Relaxed point defects in Hf2W3C5 (P63/mmc)

Each is one defect in a periodic cell, named by the atoms that it adds and removes. Nearby atoms may have rearranged, and its site needn't be the most stable one. Unless it was free, the lattice is the bulk crystal's, which may come from another functional.

Cu in place of one Hf atom (C70CuHf27W42), relaxed in r2SCAN:
140
Lattice="-7.6592 -2.6532 0 6.1273 -5.3064 0 0 0 27.3426" pbc="T T T"
C 3.078 -5.303 0.009
C -1.534 -2.664 0.009
C 1.533 -2.652 0.016
C -4.602 -2.643 0.009
Cu -1.529 -6.189 1.002
Hf 1.483 -6.193 1.396
Hf -3.033 -3.579 1.396
Hf -0.02 -3.584 1.395
Hf -6.156 -3.494 1.395
Hf 3.117 -3.532 1.395
Hf -1.507 -0.837 1.397
C -0.033 -7.054 2.813
C -1.532 -4.461 2.813
C -4.588 -4.424 2.793
C 1.528 -4.425 2.793
C 4.633 -4.401 2.812
C -3.062 -1.768 2.793
C 0.001 -1.761 2.793
W -1.528 -7.949 4.042
W -3.055 -5.313 4.042
W -0.008 -5.308 4.041
W 3.057 -5.307 4.042
W -4.588 -2.658 4.042
W 1.534 -2.652 4.037
W -1.527 -2.644 4.042
C -0.001 -7.074 5.474
C -4.593 -4.419 5.472
C -1.529 -4.424 5.474
C 1.535 -4.422 5.473
C 4.598 -4.419 5.474
C -3.062 -1.768 5.471
C 0 -1.769 5.472
W -1.531 -7.958 6.841
W -3.061 -5.306 6.841
W 0.001 -5.306 6.841
W 3.064 -5.305 6.841
W -4.595 -2.653 6.841
W -1.529 -2.653 6.841
W 1.533 -2.652 6.838
C 0.002 -7.075 8.218
C -4.594 -4.421 8.216
C -1.53 -4.42 8.218
C 1.534 -4.42 8.216
C 4.596 -4.422 8.218
C -3.062 -1.768 8.216
C 0.002 -1.768 8.216
W -3.062 -5.305 9.64
W 0.002 -5.306 9.64
W 3.065 -5.305 9.639
W -7.658 -2.652 9.64
W -4.594 -2.653 9.639
W -1.53 -2.652 9.639
W 1.533 -2.652 9.638
C 0.002 -7.074 10.89
C -4.594 -4.421 10.89
C -1.53 -4.421 10.89
C 1.534 -4.421 10.89
C 4.597 -4.421 10.89
C -3.062 -1.768 10.89
C 0.002 -1.768 10.89
Hf -1.53 -6.19 12.29
Hf 1.534 -6.19 12.29
Hf -6.126 -3.537 12.289
Hf -3.062 -3.537 12.29
Hf 0.002 -3.537 12.289
Hf 3.065 -3.537 12.289
Hf -1.53 -0.884 12.29
C -3.062 -5.306 13.674
C 0.002 -5.306 13.674
C 3.065 -5.306 13.674
C -7.657 -2.652 13.674
C -4.594 -2.652 13.674
C -1.53 -2.652 13.674
C 1.534 -2.652 13.674
Hf 0.002 -7.074 15.059
Hf -4.594 -4.421 15.059
Hf -1.53 -4.421 15.059
Hf 1.534 -4.421 15.059
Hf 4.597 -4.421 15.059
Hf -3.062 -1.768 15.059
Hf 0.002 -1.768 15.059
C -1.53 -6.19 16.458
C 1.534 -6.19 16.458
C -6.125 -3.537 16.458
C -3.062 -3.537 16.458
C 0.002 -3.537 16.458
C 3.066 -3.537 16.458
C -1.53 -0.883 16.458
W -3.062 -5.305 17.709
W 0.002 -5.305 17.709
W 3.066 -5.305 17.709
W -7.657 -2.652 17.709
W -4.594 -2.652 17.709
W -1.53 -2.652 17.709
W 1.534 -2.652 17.709
C -1.53 -6.19 19.133
C 1.534 -6.19 19.133
C -6.126 -3.536 19.133
C -3.062 -3.537 19.133
C 0.002 -3.537 19.132
C 3.066 -3.536 19.132
C -1.53 -0.883 19.133
W -3.062 -5.305 20.507
W 0.002 -5.305 20.507
W 3.066 -5.305 20.507
W -7.657 -2.652 20.507
W -4.594 -2.652 20.507
W -1.53 -2.652 20.507
W 1.534 -2.652 20.506
C -1.53 -6.19 21.88
C 1.534 -6.189 21.878
C -6.125 -3.536 21.878
C -3.062 -3.536 21.878
C 0.002 -3.536 21.878
C 3.065 -3.537 21.878
C -1.53 -0.883 21.878
W -3.063 -5.304 23.306
W 0.004 -5.305 23.305
W 3.065 -5.306 23.305
W -7.658 -2.653 23.305
W -4.592 -2.652 23.304
W -1.53 -2.651 23.305
W 1.534 -2.652 23.302
C -1.53 -6.19 24.555
C 1.539 -6.186 24.556
C -6.12 -3.544 24.556
C -3.067 -3.534 24.556
C 0.005 -3.528 24.556
C 3.057 -3.538 24.556
C -1.529 -0.889 24.556
Hf 0.005 -7.074 25.955
Hf -4.596 -4.42 25.976
Hf -1.532 -4.418 25.955
Hf 1.536 -4.42 25.976
Hf 4.596 -4.424 25.956
Hf -3.062 -1.768 25.975
Hf 0.002 -1.77 25.976
C -3.078 -5.296 27.305
C 0.018 -5.296 27.304
C 0.002 -0.017 27.305

Cu in place of one W atom (C70CuHf28W41), relaxed in r2SCAN:
140
Lattice="-7.6592 -2.6532 0 6.1273 -5.3064 0 0 0 27.3426" pbc="T T T"
C -3.063 -5.308 0.008
C -0.001 -5.306 0.01
C 3.064 -5.308 0.01
C -4.597 -2.653 0.008
C -1.531 -2.652 0.008
C 1.533 -2.653 0.01
C 0 0 0.013
Hf -1.532 -6.191 1.405
Hf 1.532 -6.191 1.392
Hf -6.128 -3.537 1.405
Hf -3.064 -3.538 1.395
Hf -0.001 -3.537 1.392
Hf 3.064 -3.537 1.392
Hf -1.531 -0.884 1.405
C -0.008 -7.082 2.813
C -4.599 -4.42 2.788
C -1.531 -4.426 2.788
C 1.532 -4.422 2.785
C 4.605 -4.425 2.813
C -3.06 -1.766 2.788
C -0.002 -1.759 2.813
W -3.079 -5.306 4.041
W 0.014 -5.314 4.044
W 3.063 -5.29 4.044
W -1.524 -2.667 4.041
W 1.518 -2.662 4.044
W -4.588 -2.64 4.041
W 0 0 4.136
C 0.093 -7.024 5.403
C 4.505 -4.367 5.403
C -0.002 -1.875 5.403
C -4.604 -4.41 5.481
C -1.538 -4.435 5.481
C 1.532 -4.422 5.475
C -3.049 -1.768 5.481
W -3.081 -5.315 6.836
W 0.017 -5.318 6.836
W 3.065 -5.286 6.836
W -1.516 -2.664 6.836
W 1.514 -2.662 6.836
W -4.594 -2.634 6.836
Cu 0 0 6.836
C -4.604 -4.41 8.191
C -1.538 -4.435 8.191
C 1.532 -4.422 8.196
C -3.049 -1.768 8.191
C 0.093 -7.024 8.268
C 4.505 -4.367 8.268
C -0.002 -1.875 8.268
W 0 0 9.536
W -3.079 -5.306 9.63
W 0.014 -5.314 9.627
W 3.063 -5.29 9.627
W -1.524 -2.667 9.63
W 1.518 -2.662 9.627
W -4.588 -2.64 9.63
C -0.008 -7.082 10.859
C -4.599 -4.42 10.883
C -1.531 -4.426 10.883
C 1.532 -4.422 10.886
C 4.605 -4.425 10.859
C -3.06 -1.766 10.883
C -0.002 -1.759 10.859
Hf -1.532 -6.191 12.267
Hf 1.532 -6.191 12.279
Hf -6.128 -3.537 12.267
Hf -3.064 -3.538 12.276
Hf -0.001 -3.537 12.279
Hf 3.064 -3.537 12.279
Hf -1.531 -0.884 12.267
C -3.063 -5.308 13.663
C -0.001 -5.306 13.662
C 3.064 -5.308 13.662
C -4.597 -2.653 13.663
C -1.531 -2.652 13.663
C 1.533 -2.653 13.662
C 0 0 13.659
Hf -0.001 -7.076 15.047
Hf -4.595 -4.422 15.05
Hf -1.532 -4.422 15.05
Hf 4.596 -4.423 15.047
Hf -3.064 -1.769 15.05
Hf 0 -1.768 15.047
Hf 1.532 -4.422 15.051
C -1.532 -6.191 16.452
C 1.531 -6.191 16.452
C -6.127 -3.537 16.452
C -3.064 -3.538 16.452
C 0 -3.537 16.452
C 3.064 -3.538 16.452
C -1.532 -0.885 16.452
W -3.064 -5.307 17.704
W 0 -5.306 17.705
W 3.064 -5.306 17.705
W -4.596 -2.653 17.704
W -1.532 -2.653 17.704
W 1.532 -2.653 17.705
W 0 0 17.704
C -1.532 -6.191 19.131
C 1.532 -6.191 19.132
C -6.127 -3.538 19.131
C -3.064 -3.538 19.132
C 0 -3.538 19.132
C 3.064 -3.538 19.132
C -1.532 -0.884 19.131
W -3.064 -5.306 20.507
W 0 -5.307 20.507
W 3.064 -5.306 20.507
W -4.595 -2.653 20.507
W -1.532 -2.653 20.507
W 1.532 -2.653 20.507
W 0 0 20.507
C -1.532 -6.191 21.882
C 1.532 -6.191 21.882
C -6.127 -3.538 21.882
C -3.064 -3.538 21.882
C 0 -3.538 21.882
C 3.064 -3.538 21.882
C -1.532 -0.884 21.882
W -3.064 -5.307 23.31
W 0 -5.306 23.309
W 3.064 -5.306 23.309
W -4.596 -2.653 23.31
W -1.532 -2.653 23.31
W 1.532 -2.653 23.309
W 0 0 23.31
C -1.532 -6.191 24.562
C 1.531 -6.191 24.562
C -6.127 -3.537 24.562
C -3.064 -3.538 24.562
C 0 -3.537 24.562
C 3.064 -3.538 24.562
C -1.532 -0.885 24.562
Hf -0.001 -7.076 25.967
Hf -4.595 -4.422 25.964
Hf -1.532 -4.422 25.964
Hf 1.532 -4.422 25.963
Hf 4.596 -4.423 25.967
Hf -3.064 -1.769 25.964
Hf 0 -1.768 25.967

Cu in place of one C atom (C69CuHf28W42), relaxed in r2SCAN:
140
Lattice="-7.6592 -2.6532 0 6.1273 -5.3064 0 0 0 27.3426" pbc="T T T"
Hf -1.526 -6.197 1.386
Hf 1.524 -6.192 1.386
Hf -6.125 -3.53 1.386
Hf -3.06 -3.541 1.36
Hf 0.001 -3.533 1.36
Hf 3.064 -3.538 1.368
Hf -1.536 -0.886 1.36
C -4.578 -4.442 2.765
C -1.543 -4.411 2.756
C 1.541 -4.397 2.765
C 4.569 -4.427 2.765
C -3.048 -1.765 2.756
C -0.004 -1.784 2.756
C 0 -7.075 2.882
W -3.065 -5.32 4.033
W 3.053 -5.298 4.033
W -0.005 -5.18 3.993
W -4.483 -2.712 3.993
W -1.532 -2.653 4.024
W 1.545 -2.648 4.033
W -0.107 -0.068 3.993
Cu 0 -7.075 5.49
C -4.551 -4.445 5.46
C -1.528 -4.388 5.455
C 1.53 -4.372 5.46
C 4.553 -4.449 5.46
C -3.036 -1.789 5.455
C -0.032 -1.783 5.455
W -3.048 -5.329 6.841
W 3.036 -5.309 6.841
W -1.532 -2.653 6.842
W 1.543 -2.628 6.841
W -0.001 -5.133 6.871
W -4.445 -2.739 6.871
W -0.15 -0.087 6.871
C 0 -7.075 8.112
C -4.572 -4.444 8.233
C -1.541 -4.409 8.248
C 1.539 -4.39 8.233
C 4.564 -4.432 8.233
C -3.048 -1.768 8.248
C -0.007 -1.783 8.248
W -3.063 -5.314 9.649
W -0.003 -5.312 9.641
W 3.057 -5.303 9.649
W -7.653 -2.653 9.641
W -4.599 -2.648 9.641
W 1.538 -2.649 9.649
W -1.532 -2.653 9.652
C 0 -7.075 10.883
C -4.591 -4.419 10.897
C -1.53 -4.426 10.899
C 1.527 -4.42 10.897
C 4.596 -4.428 10.897
C -3.068 -1.768 10.899
C 0.003 -1.765 10.899
Hf -1.531 -6.192 12.295
Hf 1.53 -6.19 12.295
Hf -6.126 -3.537 12.295
Hf -3.063 -3.538 12.296
Hf 0 -3.536 12.296
Hf 3.064 -3.538 12.295
Hf -1.533 -0.885 12.296
C -3.063 -5.307 13.678
C 0 -5.307 13.678
C 3.063 -5.306 13.678
C -4.595 -2.653 13.678
C -1.532 -2.653 13.679
C 1.532 -2.653 13.678
C 0 0 13.678
Hf 0 -7.075 15.063
Hf -4.595 -4.422 15.063
Hf -1.532 -4.422 15.063
Hf 1.532 -4.422 15.063
Hf 4.595 -4.422 15.063
Hf -3.064 -1.769 15.063
Hf 0 -1.769 15.063
C -1.532 -6.191 16.46
C 1.532 -6.191 16.46
C -6.127 -3.537 16.46
C -3.064 -3.538 16.46
C 0 -3.538 16.46
C 3.064 -3.538 16.46
C -1.532 -0.884 16.46
W -3.064 -5.307 17.709
W 0 -5.306 17.709
W 3.064 -5.306 17.709
W -4.595 -2.653 17.709
W -1.532 -2.653 17.709
W 1.532 -2.653 17.709
W 0 0 17.709
C -1.532 -6.191 19.133
C 1.532 -6.191 19.133
C -6.127 -3.538 19.133
C -3.064 -3.538 19.132
C 0 -3.538 19.132
C 3.064 -3.538 19.132
C -1.532 -0.884 19.132
W -3.064 -5.306 20.505
W 0 -5.306 20.505
W 3.064 -5.306 20.505
W -4.595 -2.653 20.505
W -1.532 -2.653 20.505
W 1.532 -2.653 20.505
W 0 0 20.505
C -1.532 -6.191 21.877
C 1.532 -6.191 21.877
C -6.127 -3.538 21.877
C -3.064 -3.538 21.877
C 0 -3.538 21.877
C 3.064 -3.538 21.877
C -1.532 -0.884 21.877
W -3.064 -5.307 23.301
W 0 -5.306 23.301
W 3.063 -5.306 23.301
W -4.595 -2.653 23.301
W -1.532 -2.653 23.301
W 1.532 -2.653 23.301
W 0 0 23.301
C -3.064 -3.538 24.549
C 0.001 -3.537 24.549
C -1.532 -0.884 24.549
C -1.532 -6.193 24.55
C 1.531 -6.19 24.55
C -6.126 -3.537 24.55
C 3.064 -3.538 24.551
Hf 0 -7.075 25.95
Hf -1.532 -4.424 25.947
Hf -3.065 -1.768 25.947
Hf 0.001 -1.768 25.947
Hf -4.595 -4.422 25.952
Hf 1.531 -4.421 25.952
Hf 4.595 -4.423 25.952
C -3.057 -5.309 27.331
C -0.001 -5.31 27.335
C 3.058 -5.311 27.331
C -7.656 -2.652 27.335
C -4.598 -2.651 27.335
C -1.532 -2.653 27.321
C 1.531 -2.646 27.331
